Relaxed structures: C2/c Nb2O5(100) on P63/mmc Na3P(0001)

3 cells of Nb2O5(100) on 4 of Na3P(0001), with [010] along [11-20]; the film is strained by +2.0% and +0.6% in the plane and −0.9% along its normal. The learned potential PET-MAD placed the film on the substrate, for up to three pairs of terminations. DFT then relaxed up to 6 Å on each side of the interface, with the rest of the substrate held and the rest of the film rigid, and the same atoms of each slab alone.

The interface (72 Na, 36 Nb, 90 O and 24 P atoms), relaxed in r2SCAN+rVV10:
222
Lattice="4.8991 0 0 0 16.9709 0 0 0 57.6" pbc="T T F"
Na 2.451 1.418 6.864
Na 0.001 5.66 6.864
Na 2.451 9.903 6.864
Na 0.001 14.146 6.864
Na 0.001 0 8.348
P 4.897 2.829 8.281
Na 2.45 4.243 8.348
P 2.448 7.072 8.281
Na 0.001 8.486 8.348
P 4.897 11.314 8.281
Na 2.45 12.728 8.348
P 2.448 15.557 8.281
Na 2.443 1.411 9.795
Na 4.892 5.654 9.795
Na 2.443 9.897 9.795
Na 4.892 14.14 9.795
Na 4.887 2.828 11.185
Na 2.438 7.071 11.185
Na 4.887 11.314 11.185
Na 2.438 15.556 11.185
Na 0 0 12.658
P 2.45 1.414 12.658
Na 2.45 4.243 12.658
P 0 5.657 12.658
Na 0 8.485 12.658
P 2.45 9.9 12.658
Na 2.45 12.728 12.658
P 0 14.142 12.658
Na 0 2.829 14.129
Na 2.45 7.071 14.129
Na 0 11.314 14.129
Na 2.45 15.557 14.129
Na 2.45 1.414 15.554
Na 0 5.657 15.554
Na 2.45 9.9 15.554
Na 0 14.142 15.554
Na 0 0 17.025
P 0 2.829 17.025
Na 2.45 4.243 17.025
P 2.45 7.071 17.025
Na 0 8.485 17.025
P 0 11.314 17.025
Na 2.45 12.728 17.025
P 2.45 15.557 17.025
Na 2.45 1.414 18.497
Na 0 5.657 18.497
Na 2.45 9.9 18.497
Na 0 14.142 18.497
Na 0 2.829 19.922
Na 2.45 7.071 19.922
Na 0 11.314 19.922
Na 2.45 15.557 19.922
Na 0 0 21.393
P 2.45 1.414 21.393
Na 2.45 4.243 21.393
P 0 5.657 21.393
Na 0 8.485 21.393
P 2.45 9.9 21.393
Na 2.45 12.728 21.393
P 0 14.142 21.393
Na 0 2.829 22.864
Na 2.45 7.071 22.864
Na 0 11.314 22.864
Na 2.45 15.557 22.864
Na 2.45 1.414 24.289
Na 0 5.657 24.289
Na 2.45 9.9 24.289
Na 0 14.142 24.289
Na 0 0 25.76
P 0 2.829 25.76
Na 2.45 4.243 25.76
P 2.45 7.071 25.76
Na 0 8.485 25.76
P 0 11.314 25.76
Na 2.45 12.728 25.76
P 2.45 15.557 25.76
Na 2.417 1.399 27.195
Na 2.472 9.883 27.195
Na 4.711 5.724 27.268
Na 0.185 14.208 27.27
Na 4.839 2.496 28.773
Na 0.043 10.976 28.761
Na 2.684 15.833 28.943
Na 2.201 7.345 28.951
Na 2.06 4.305 29.542
Na 2.826 12.787 29.554
P 2.57 1.526 30.084
P 4.401 5.718 30.062
P 2.304 10.015 30.083
P 0.484 14.209 30.061
Na 0.414 0.164 31.19
Na 4.455 8.637 31.175
Na 3.833 3.365 31.865
Na 1.006 11.848 31.859
Na 1.387 6.111 32.072
Na 3.455 14.609 32.052
O 4.841 1.865 33.346
O 4.806 7.517 33.28
O 0.001 10.351 33.347
O 0.029 16.004 33.278
O 0.106 4.689 33.391
O 4.725 13.175 33.383
O 2.547 4.507 33.883
O 2.286 12.991 33.888
O 2.328 7.34 34.02
O 2.506 15.829 34.03
Nb 3.783 6.046 34.094
Nb 1.052 14.53 34.091
Nb 3.746 0.386 34.156
O 2.384 1.71 34.245
Nb 1.127 3.184 34.17
Nb 1.089 8.873 34.155
O 2.456 10.192 34.245
Nb 3.708 11.67 34.168
O 4.343 0.416 35.9
O 0.518 3.298 35.909
O 4.286 6.112 35.872
O 0.489 8.902 35.898
O 4.312 11.786 35.908
O 0.545 14.597 35.869
O 2.686 2.357 37.248
O 2.151 5.19 37.248
O 2.673 8.016 37.247
O 2.142 10.843 37.248
O 2.677 13.675 37.249
O 2.155 16.502 37.247
Nb 3.653 0.905 37.683
Nb 1.179 3.74 37.694
Nb 3.647 6.565 37.675
Nb 1.174 9.391 37.683
Nb 3.647 12.224 37.694
Nb 1.179 15.051 37.673
O 0.302 1.816 38.438
O 4.527 4.645 38.435
O 0.295 7.468 38.436
O 4.525 10.301 38.436
O 0.3 13.131 38.436
O 4.533 15.952 38.435
O 2.75 0.716 39.532
O 2.08 3.547 39.53
O 2.75 6.373 39.532
O 2.08 9.204 39.53
O 2.75 12.03 39.532
O 2.08 14.861 39.53
Nb 1.22 1.609 40.331
Nb 3.607 4.438 40.333
Nb 1.22 7.266 40.331
Nb 3.607 10.095 40.333
Nb 1.22 12.923 40.331
Nb 3.607 15.752 40.333
O 0.218 0.178 40.721
O 4.613 3.01 40.723
O 0.218 5.835 40.721
O 4.613 8.667 40.723
O 0.218 11.492 40.721
O 4.613 14.323 40.723
O 1.912 2.109 42.047
O 2.916 4.94 42.048
O 1.912 7.766 42.047
O 2.916 10.597 42.048
O 1.912 13.423 42.047
O 2.916 16.254 42.048
O 4.613 1.22 43.373
O 0.216 4.048 43.372
O 4.613 6.877 43.373
O 0.216 9.705 43.372
O 4.613 12.534 43.373
O 0.216 15.362 43.372
Nb 1.222 2.62 43.76
Nb 3.605 5.449 43.761
Nb 1.222 8.277 43.76
Nb 3.605 11.107 43.761
Nb 1.222 13.934 43.76
Nb 3.605 16.763 43.761
O 2.077 0.685 44.561
O 2.75 3.517 44.563
O 2.077 6.342 44.561
O 2.75 9.174 44.563
O 2.077 11.999 44.561
O 2.75 14.831 44.563
O 0.3 2.408 45.64
O 4.529 5.239 45.638
O 0.3 8.065 45.64
O 4.529 10.896 45.638
O 0.3 13.722 45.64
O 4.529 16.553 45.638
Nb 1.171 0.471 46.43
Nb 3.658 3.3 46.431
Nb 1.171 6.128 46.43
Nb 3.658 8.957 46.431
Nb 1.171 11.785 46.43
Nb 3.658 14.614 46.431
O 2.677 1.857 46.834
O 2.151 4.686 46.837
O 2.677 7.514 46.834
O 2.151 10.342 46.837
O 2.677 13.171 46.834
O 2.151 15.999 46.837
O 0.505 0.927 48.168
O 4.319 3.757 48.17
O 0.505 6.584 48.168
O 4.319 9.414 48.17
O 0.505 12.241 48.168
O 4.319 15.071 48.17
Nb 1.059 1.016 49.964
O 2.357 2.357 49.981
Nb 3.757 3.844 49.966
O 2.453 5.183 49.976
Nb 1.059 6.672 49.964
O 2.357 8.014 49.981
Nb 3.757 9.501 49.966
O 2.453 10.84 49.976
Nb 1.059 12.329 49.964
O 2.357 13.671 49.981
Nb 3.757 15.158 49.966
O 2.453 16.497 49.976
O 4.75 2.215 50.73
O 0.06 5.044 50.736
O 4.75 7.872 50.73
O 0.06 10.701 50.736
O 4.75 13.529 50.73
O 0.06 16.358 50.736

The strained slab of C2/c Nb2O5(100) alone (36 Nb and 90 O atoms), relaxed in r2SCAN+rVV10:
126
Lattice="4.8991 0 0 0 16.9709 0 0 0 30.72" pbc="T T F"
O 4.753 2.004 6.678
O 0.076 4.833 6.678
O 4.754 7.661 6.677
O 0.074 10.489 6.678
O 4.752 13.317 6.677
O 0.073 16.145 6.677
Nb 3.762 0.358 7.44
Nb 1.063 3.187 7.44
Nb 3.764 6.015 7.441
Nb 1.064 8.844 7.44
Nb 3.763 11.672 7.44
Nb 1.063 14.501 7.44
O 2.362 1.85 7.464
O 2.466 4.678 7.465
O 2.363 7.506 7.465
O 2.466 10.335 7.464
O 2.36 13.163 7.465
O 2.465 15.991 7.465
O 4.335 0.455 9.241
O 0.491 3.283 9.24
O 4.336 6.112 9.241
O 0.491 8.94 9.24
O 4.335 11.769 9.241
O 0.491 14.597 9.24
O 2.67 2.351 10.573
O 2.155 5.18 10.573
O 2.671 8.008 10.573
O 2.155 10.837 10.573
O 2.67 13.665 10.573
O 2.155 16.494 10.573
Nb 3.66 0.903 10.968
Nb 1.165 3.732 10.968
Nb 3.66 6.56 10.969
Nb 1.165 9.389 10.968
Nb 3.66 12.217 10.968
Nb 1.165 15.046 10.968
O 0.295 1.809 11.765
O 4.531 4.637 11.765
O 0.295 7.466 11.765
O 4.531 10.294 11.765
O 0.295 13.123 11.765
O 4.531 15.951 11.765
O 2.749 0.703 12.849
O 2.079 3.533 12.847
O 2.749 6.36 12.849
O 2.079 9.19 12.847
O 2.749 12.017 12.849
O 2.079 14.847 12.847
Nb 1.22 1.596 13.648
Nb 3.606 4.424 13.649
Nb 1.22 7.253 13.648
Nb 3.606 10.081 13.649
Nb 1.22 12.91 13.648
Nb 3.606 15.738 13.649
O 0.217 0.165 14.037
O 4.612 2.996 14.039
O 0.217 5.822 14.037
O 4.612 8.653 14.039
O 0.217 11.479 14.037
O 4.612 14.31 14.039
O 1.911 2.096 15.363
O 2.915 4.927 15.364
O 1.911 7.753 15.363
O 2.915 10.584 15.364
O 1.911 13.41 15.363
O 2.915 16.241 15.364
O 4.612 1.206 16.69
O 0.215 4.035 16.689
O 4.612 6.863 16.69
O 0.215 9.691 16.689
O 4.612 12.52 16.69
O 0.215 15.348 16.689
Nb 1.221 2.607 17.076
Nb 3.604 5.436 17.077
Nb 1.221 8.264 17.076
Nb 3.604 11.093 17.077
Nb 1.221 13.921 17.076
Nb 3.604 16.75 17.077
O 2.076 0.671 17.878
O 2.749 3.504 17.88
O 2.076 6.328 17.878
O 2.749 9.161 17.88
O 2.076 11.985 17.878
O 2.749 14.818 17.88
O 0.299 2.395 18.956
O 4.528 5.225 18.954
O 0.299 8.052 18.956
O 4.528 10.882 18.954
O 0.299 13.709 18.956
O 4.528 16.539 18.954
Nb 1.17 0.458 19.747
Nb 3.657 3.287 19.748
Nb 1.17 6.115 19.747
Nb 3.657 8.944 19.748
Nb 1.17 11.772 19.747
Nb 3.657 14.601 19.748
O 2.676 1.844 20.15
O 2.15 4.672 20.154
O 2.676 7.501 20.15
O 2.15 10.329 20.154
O 2.676 13.158 20.15
O 2.15 15.986 20.154
O 0.504 0.914 21.484
O 4.318 3.744 21.487
O 0.504 6.571 21.484
O 4.318 9.4 21.487
O 0.504 12.228 21.484
O 4.318 15.057 21.487
Nb 1.058 1.002 23.281
O 2.356 2.344 23.297
Nb 3.756 3.831 23.283
O 2.452 5.17 23.293
Nb 1.058 6.659 23.281
O 2.356 8.001 23.297
Nb 3.756 9.488 23.283
O 2.452 10.827 23.293
Nb 1.058 12.316 23.281
O 2.356 13.658 23.297
Nb 3.756 15.145 23.283
O 2.452 16.484 23.293
O 4.749 2.202 24.046
O 4.749 7.859 24.046
O 4.749 13.516 24.046
O 0.059 5.031 24.053
O 0.059 10.688 24.053
O 0.059 16.345 24.053
